Relaxed structures from a DFT study of the reaction B2H6(g) → BH3* + BH3(g) (dissociative adsorption) at the two atoms of one dimer (bare Si and bare Si) on otherwise H-covered Si0.75Ge0.25(001)-2×1, strained to the lattice of Si (−1.0%)

They can include metastable forms and reference structures, such as a clean host or a free molecule. Learned potentials proposed many of the starting structures, and made any amorphous part.

A slab (BGe27H49Si85), relaxed in r2SCAN+rVV10 with the first 64 atoms held:
162
Lattice="15.3748 0 0 0 15.3748 0 0 0 25" pbc="T T F"
H 1.922 0.796 6.033
H 5.766 0.796 6.033
H 9.609 0.796 6.033
H 13.453 0.758 6
H 1.922 3.047 6.033
H 5.766 3.047 6.033
H 9.609 3.047 6.033
H 13.453 3.085 6
H 1.922 4.64 6.033
H 5.766 4.64 6.033
H 9.609 4.602 6
H 13.453 4.602 6
H 1.922 6.891 6.033
H 5.766 6.891 6.033
H 9.609 6.929 6
H 13.453 6.929 6
H 1.922 8.446 6
H 5.766 8.483 6.033
H 9.609 8.483 6.033
H 13.453 8.483 6.033
H 5.766 10.735 6.033
H 9.609 10.735 6.033
H 13.453 10.735 6.033
H 1.922 10.773 6
H 1.922 12.327 6.033
H 5.766 12.327 6.033
H 9.609 12.327 6.033
H 13.453 12.327 6.033
H 1.922 14.579 6.033
H 5.766 14.579 6.033
H 9.609 14.579 6.033
H 13.453 14.579 6.033
Si 1.922 1.922 7.009
Si 5.766 1.922 7.009
Si 9.609 1.922 7.009
Ge 13.453 1.922 7.009
Si 1.922 5.766 7.009
Si 5.766 5.766 7.009
Ge 9.609 5.766 7.009
Ge 13.453 5.766 7.009
Ge 1.922 9.609 7.009
Si 5.766 9.609 7.009
Si 9.609 9.609 7.009
Si 13.453 9.609 7.009
Si 1.922 13.453 7.009
Si 5.766 13.453 7.009
Si 9.609 13.453 7.009
Si 13.453 13.453 7.009
Si 0 1.922 8.391
Ge 3.844 1.922 8.391
Si 7.687 1.922 8.391
Si 11.531 1.922 8.391
Ge 0 5.766 8.391
Si 3.844 5.766 8.391
Si 7.687 5.766 8.391
Si 11.531 5.766 8.391
Si 0 9.609 8.391
Si 3.844 9.609 8.391
Si 7.687 9.609 8.391
Si 11.531 9.609 8.391
Ge 0 13.453 8.391
Ge 3.844 13.453 8.391
Si 7.687 13.453 8.391
Si 11.531 13.453 8.391
Si 7.63 3.845 9.735
Si 11.581 3.841 9.733
Si 7.677 11.532 9.735
Si 11.551 11.533 9.735
Si 7.658 0 9.76
Ge 11.561 -0.001 9.794
Si 15.346 0.025 9.779
Si 15.347 3.818 9.775
Si 3.859 3.868 9.77
Si 0.003 7.713 9.767
Si 3.868 7.69 9.755
Ge 7.656 7.686 9.8
Ge 11.537 7.688 9.786
Si -0.001 11.506 9.764
Si 3.857 11.507 9.763
Ge 3.873 15.371 9.842
Ge 9.605 3.838 11.04
Si 9.613 11.541 11.024
Si 1.883 0.007 11.107
Si 1.915 3.845 11.063
Si 1.933 7.691 11.063
Si 9.604 7.694 11.148
Si 1.928 11.522 11.067
Si 9.577 15.373 11.087
Si 13.483 0.009 11.242
Si 5.755 3.849 11.182
Si 13.448 3.806 11.194
Si 5.728 7.688 11.22
Ge 13.488 7.714 11.25
Ge 5.775 11.548 11.214
Ge 13.459 11.536 11.214
Si 5.808 15.353 11.245
Si 1.908 1.938 12.401
Si 9.605 1.908 12.408
Si 9.614 5.75 12.427
Si 1.905 5.765 12.386
Si 1.925 9.605 12.398
Si 9.616 9.66 12.396
Si 1.921 13.444 12.395
Si 9.593 13.44 12.372
Ge 5.737 1.933 12.636
Si 13.42 1.922 12.629
Ge 5.734 5.758 12.648
Si 13.494 13.475 12.634
Ge 13.465 5.719 12.667
Ge 5.779 9.588 12.689
Si 13.467 9.635 12.69
Si 5.784 13.468 12.666
Ge 0.071 1.938 13.928
Si 11.414 1.92 13.89
Si 3.694 1.952 13.904
Si 11.413 5.706 13.926
Si 0.135 5.763 13.922
Si 3.686 5.762 13.906
Si 0.12 9.614 13.906
Si 3.71 9.581 13.919
Si 7.85 9.635 13.936
Si 11.43 9.673 13.899
Si 0.118 13.44 13.899
Si 7.813 13.433 13.898
Si 3.742 13.457 13.875
Ge 11.444 13.456 13.891
Ge 7.793 1.899 13.955
Ge 7.805 5.773 13.973
Si 10.711 7.7 14.906
Si 10.82 0.018 15.138
Si 3.121 3.855 15.146
Si 0.702 7.694 15.134
Si 3.105 7.674 15.142
Si 0.693 11.53 15.138
Si 0.687 15.346 15.143
Ge 3.127 0.002 15.155
Si 10.864 3.809 15.181
Si 0.724 3.871 15.176
Si 8.369 7.738 15.186
Ge 3.136 11.534 15.16
Si 8.406 11.548 15.161
Si 10.806 11.539 15.173
Si 8.422 15.318 15.155
Ge 8.434 3.826 15.279
H 11.382 0.013 16.52
H 11.481 3.791 16.539
H 3.696 3.854 16.524
H 0.146 7.694 16.519
H 3.652 7.663 16.53
H 10.934 7.721 16.493
H 0.138 11.53 16.523
H 7.854 11.569 16.547
H 0.141 15.331 16.531
H 7.885 15.293 16.547
H 0.177 3.885 16.564
H 11.372 11.548 16.553
H 3.7 11.555 16.588
H 3.698 15.37 16.58
H 7.89 3.811 16.713
B 9.542 7.739 16.846
H 9.576 8.784 17.43
H 9.553 6.705 17.452

A slab (BGe27H49Si85), relaxed in r2SCAN+rVV10 with the first 64 atoms held:
162
Lattice="15.3748 0 0 0 15.3748 0 0 0 25" pbc="T T F"
H 1.922 0.796 6.033
H 5.766 0.796 6.033
H 9.609 0.796 6.033
H 13.453 0.758 6
H 1.922 3.047 6.033
H 5.766 3.047 6.033
H 9.609 3.047 6.033
H 13.453 3.085 6
H 1.922 4.64 6.033
H 5.766 4.64 6.033
H 9.609 4.602 6
H 13.453 4.602 6
H 1.922 6.891 6.033
H 5.766 6.891 6.033
H 9.609 6.929 6
H 13.453 6.929 6
H 1.922 8.446 6
H 5.766 8.483 6.033
H 9.609 8.483 6.033
H 13.453 8.483 6.033
H 5.766 10.735 6.033
H 9.609 10.735 6.033
H 13.453 10.735 6.033
H 1.922 10.773 6
H 1.922 12.327 6.033
H 5.766 12.327 6.033
H 9.609 12.327 6.033
H 13.453 12.327 6.033
H 1.922 14.579 6.033
H 5.766 14.579 6.033
H 9.609 14.579 6.033
H 13.453 14.579 6.033
Si 1.922 1.922 7.009
Si 5.766 1.922 7.009
Si 9.609 1.922 7.009
Ge 13.453 1.922 7.009
Si 1.922 5.766 7.009
Si 5.766 5.766 7.009
Ge 9.609 5.766 7.009
Ge 13.453 5.766 7.009
Ge 1.922 9.609 7.009
Si 5.766 9.609 7.009
Si 9.609 9.609 7.009
Si 13.453 9.609 7.009
Si 1.922 13.453 7.009
Si 5.766 13.453 7.009
Si 9.609 13.453 7.009
Si 13.453 13.453 7.009
Si 0 1.922 8.391
Ge 3.844 1.922 8.391
Si 7.687 1.922 8.391
Si 11.531 1.922 8.391
Ge 0 5.766 8.391
Si 3.844 5.766 8.391
Si 7.687 5.766 8.391
Si 11.531 5.766 8.391
Si 0 9.609 8.391
Si 3.844 9.609 8.391
Si 7.687 9.609 8.391
Si 11.531 9.609 8.391
Ge 0 13.453 8.391
Ge 3.844 13.453 8.391
Si 7.687 13.453 8.391
Si 11.531 13.453 8.391
Si 7.63 3.844 9.735
Si 11.581 3.841 9.733
Si 7.677 11.532 9.735
Si 11.551 11.533 9.735
Si 7.66 0 9.761
Ge 11.562 -0.001 9.794
Si 15.348 0.025 9.778
Si 15.344 3.819 9.776
Si 3.856 3.868 9.769
Si 0.002 7.713 9.767
Si 3.867 7.69 9.755
Ge 7.661 7.686 9.799
Ge 11.542 7.688 9.786
Si 3.853 11.508 9.762
Si 15.37 11.505 9.765
Ge 3.874 15.371 9.843
Ge 9.605 3.838 11.041
Si 9.613 11.54 11.024
Si 1.884 0.006 11.107
Si 1.913 3.845 11.063
Si 1.932 7.691 11.063
Si 9.61 7.694 11.147
Si 1.926 11.521 11.067
Si 9.578 15.372 11.087
Si 13.485 0.008 11.24
Si 5.754 3.845 11.178
Si 13.446 3.811 11.198
Si 5.731 7.688 11.215
Ge 13.456 11.531 11.218
Ge 5.773 11.554 11.209
Si 5.811 15.353 11.247
Ge 13.492 7.713 11.255
Si 1.909 1.938 12.401
Si 9.608 1.908 12.408
Si 9.636 5.749 12.426
Si 1.902 5.765 12.386
Si 1.921 9.605 12.398
Si 9.639 9.659 12.395
Si 1.921 13.443 12.395
Si 9.596 13.439 12.373
Ge 5.738 1.934 12.64
Si 13.423 1.921 12.625
Ge 5.723 5.757 12.639
Si 13.495 13.475 12.631
Ge 13.454 5.719 12.676
Ge 5.766 9.59 12.68
Si 13.455 9.632 12.697
Si 5.785 13.468 12.67
Ge 0.071 1.938 13.928
Si 11.419 1.92 13.888
Si 3.694 1.952 13.904
Si 11.409 5.749 13.945
Si 0.132 5.764 13.921
Si 3.682 5.762 13.908
Si 0.115 9.613 13.905
Si 3.704 9.582 13.921
Si 11.425 9.626 13.921
Si 7.843 9.678 13.912
Si 0.117 13.439 13.899
Si 7.817 13.433 13.901
Si 3.742 13.457 13.876
Ge 11.448 13.454 13.889
Ge 7.798 1.899 13.958
Ge 7.8 5.729 13.955
Si 8.589 7.732 14.932
Si 10.827 0.017 15.136
Si 3.119 3.854 15.147
Si 0.701 7.693 15.134
Si 3.103 7.674 15.142
Si 0.69 11.529 15.137
Si 0.687 15.346 15.142
Ge 3.127 0.002 15.156
Si 10.897 3.82 15.172
Si 0.722 3.873 15.175
Si 10.933 7.698 15.152
Ge 3.132 11.535 15.162
Si 10.836 11.526 15.165
Si 8.436 11.556 15.169
Si 8.429 15.318 15.157
Ge 8.468 3.814 15.287
H 11.388 0.013 16.519
H 11.499 3.785 16.536
H 3.696 3.855 16.524
H 0.148 7.693 16.52
H 3.654 7.663 16.53
H 8.399 7.756 16.526
H 0.137 11.53 16.523
H 7.869 11.558 16.549
H 0.142 15.331 16.531
H 7.891 15.292 16.549
H 0.176 3.885 16.564
H 3.699 11.554 16.588
H 11.387 11.555 16.551
H 3.699 15.369 16.58
H 7.903 3.824 16.713
B 9.793 7.74 16.841
H 9.806 8.789 17.421
H 9.774 6.711 17.454
